Relaxed structures: Al0.1875Ga0.8125N/In0.1875Ga0.8125N on Al0.1875Ga0.8125N(0001)

Each layer is strained to the substrate's lattice, and an alloy is one quasirandom cell.

A superlattice of the two layers (Al6Ga36In6N48), relaxed in r2SCAN:
96
Lattice="6.334 0 0 -3.167 5.4854 0 0 0 31.5311" pbc="T T T"
N 0 3.63 0.631
N 1.589 0.935 0.688
N 4.745 0.935 0.688
N 3.167 3.615 0.797
Al 0 1.826 1.255
Al 3.167 1.809 1.314
Ga -1.57 4.567 1.333
Ga 1.57 4.567 1.333
N 0 1.828 3.148
N 3.167 1.854 3.2
N -1.61 4.547 3.266
N 1.61 4.547 3.266
Ga 1.579 0.919 3.847
Ga 4.755 0.919 3.847
Al 3.167 3.641 3.844
Ga 0 3.64 3.869
N 3.167 3.648 5.734
N 1.58 0.914 5.786
N 4.754 0.914 5.786
N 0 3.647 5.803
Ga 0 1.82 6.441
Ga 3.167 1.829 6.42
Ga -1.592 4.565 6.42
Ga 1.592 4.565 6.42
N 0 1.821 8.377
N 3.167 1.824 8.36
N -1.586 4.572 8.366
N 1.586 4.572 8.366
Ga 1.587 0.914 9.023
Ga 4.747 0.914 9.023
Ga 0 3.655 9.004
Ga 3.167 3.651 9.006
N 0 3.617 10.944
N 3.167 3.612 10.939
N 1.588 0.953 10.977
N 4.747 0.953 10.977
Al 0 1.83 11.558
Al 3.167 1.833 11.577
Ga -1.587 4.563 11.567
Ga 1.587 4.563 11.567
N 0 1.84 13.437
N 3.167 1.883 13.469
N -1.619 4.543 13.501
N 1.619 4.543 13.501
Ga 1.58 0.912 14.087
Ga 4.754 0.912 14.087
Ga 0 3.663 14.125
Al 3.167 3.667 14.13
N 1.574 0.824 15.991
N 4.76 0.824 15.991
N 3.167 3.76 16.031
N 0 3.747 16.063
Ga -1.577 4.587 16.74
Ga 1.577 4.587 16.741
In 3.167 1.825 16.827
In 0 1.827 16.873
N -1.493 4.64 18.716
N 1.493 4.64 18.716
N 3.167 1.734 18.932
N 0 1.832 19.001
Ga 0 3.702 19.497
Ga 1.593 0.892 19.566
Ga 4.741 0.892 19.566
In 3.167 3.707 19.55
N 1.586 0.899 21.522
N 4.748 0.899 21.522
N 0 3.675 21.471
N 3.167 3.661 21.656
Ga 0 1.839 22.14
Ga 3.167 1.814 22.199
Ga -1.566 4.569 22.206
Ga 1.566 4.569 22.206
N 0 1.843 24.102
N 3.167 1.833 24.149
N -1.575 4.563 24.136
N 1.575 4.563 24.136
Ga 1.575 0.907 24.754
Ga 4.759 0.907 24.754
Ga 0 3.662 24.799
Ga 3.167 3.672 24.792
N 1.567 0.817 26.66
N 4.767 0.817 26.66
N 0 3.743 26.74
N 3.167 3.76 26.756
Ga -1.57 4.588 27.43
Ga 1.57 4.588 27.43
In 3.167 1.81 27.497
In 0 1.822 27.554
N -1.488 4.641 29.407
N 1.488 4.641 29.407
N 3.167 1.726 29.604
N 0 1.827 29.682
Ga 0 3.695 30.187
In 3.167 3.7 30.22
Ga 1.595 0.893 30.256
Ga 4.739 0.893 30.256

A superlattice of the two layers (Al4Ga40In4N48), relaxed in r2SCAN:
96
Lattice="6.334 0 0 -3.167 5.4854 0 0 0 31.5311" pbc="T T T"
N 0 1.831 0.599
N 3.167 1.859 0.651
N -1.609 4.551 0.663
N 1.609 4.551 0.663
Ga 1.581 0.916 1.275
Ga 4.754 0.916 1.275
Ga 0 3.651 1.288
Al 3.167 3.653 1.263
N 1.58 0.915 3.221
N 4.754 0.915 3.221
N 0 3.653 3.232
N 3.167 3.656 3.161
Ga 0 1.825 3.877
Ga 3.167 1.834 3.853
Ga -1.592 4.568 3.859
Ga 1.592 4.568 3.859
N 0 1.825 5.82
N 3.167 1.828 5.802
N -1.586 4.572 5.812
N 1.586 4.572 5.812
Ga 1.587 0.916 6.469
Ga 4.747 0.916 6.469
Ga 0 3.657 6.458
Ga 3.167 3.653 6.459
N 1.588 0.951 8.429
N 4.746 0.951 8.429
N 0 3.619 8.407
N 3.167 3.613 8.402
Al 0 1.825 9.013
Al 3.167 1.829 9.032
Ga -1.587 4.567 9.036
Ga 1.587 4.567 9.036
N 0 1.827 10.894
N 3.167 1.87 10.926
N -1.62 4.549 10.983
N 1.62 4.549 10.983
Ga 1.58 0.922 11.576
Ga 4.754 0.922 11.576
Ga 0 3.644 11.587
Al 3.167 3.648 11.597
N 1.575 0.921 13.519
N 4.759 0.921 13.519
N 0 3.643 13.527
N 3.167 3.652 13.497
Ga 0 1.825 14.201
Ga 3.167 1.817 14.164
Ga -1.576 4.576 14.157
Ga 1.576 4.576 14.157
N 3.167 1.723 16.096
N -1.495 4.624 16.091
N 1.495 4.624 16.091
N 0 1.826 16.168
Ga 1.592 0.908 16.814
Ga 4.742 0.908 16.814
Ga 0 3.667 16.805
In 3.167 3.656 16.855
N 1.588 0.912 18.79
N 4.746 0.912 18.79
N 0 3.66 18.775
N 3.167 3.655 18.96
Ga 0 1.832 19.444
Ga 3.167 1.812 19.502
Ga -1.565 4.576 19.489
Ga 1.565 4.576 19.489
N 0 1.839 21.41
N -1.574 4.569 21.431
N 1.574 4.569 21.431
N 3.167 1.83 21.455
Ga 1.576 0.907 22.07
Ga 4.758 0.907 22.07
Ga 0 3.664 22.098
Ga 3.167 3.674 22.091
N 1.569 0.822 23.981
N 4.765 0.821 23.981
N 0 3.746 24.048
N 3.167 3.762 24.064
Ga -1.571 4.588 24.747
Ga 1.571 4.588 24.747
In 3.167 1.817 24.825
In 0 1.829 24.877
N -1.491 4.638 26.732
N 1.49 4.638 26.732
N 3.167 1.731 26.941
N 0 1.832 27.014
Ga 0 3.701 27.524
Ga 1.594 0.89 27.584
Ga 4.74 0.891 27.584
In 3.167 3.704 27.568
N 1.588 0.895 29.547
N 4.746 0.895 29.547
N 0 3.674 29.511
N 3.167 3.66 29.682
Ga 0 1.832 30.169
Ga 3.167 1.811 30.228
Ga -1.568 4.571 30.248
Ga 1.568 4.571 30.248
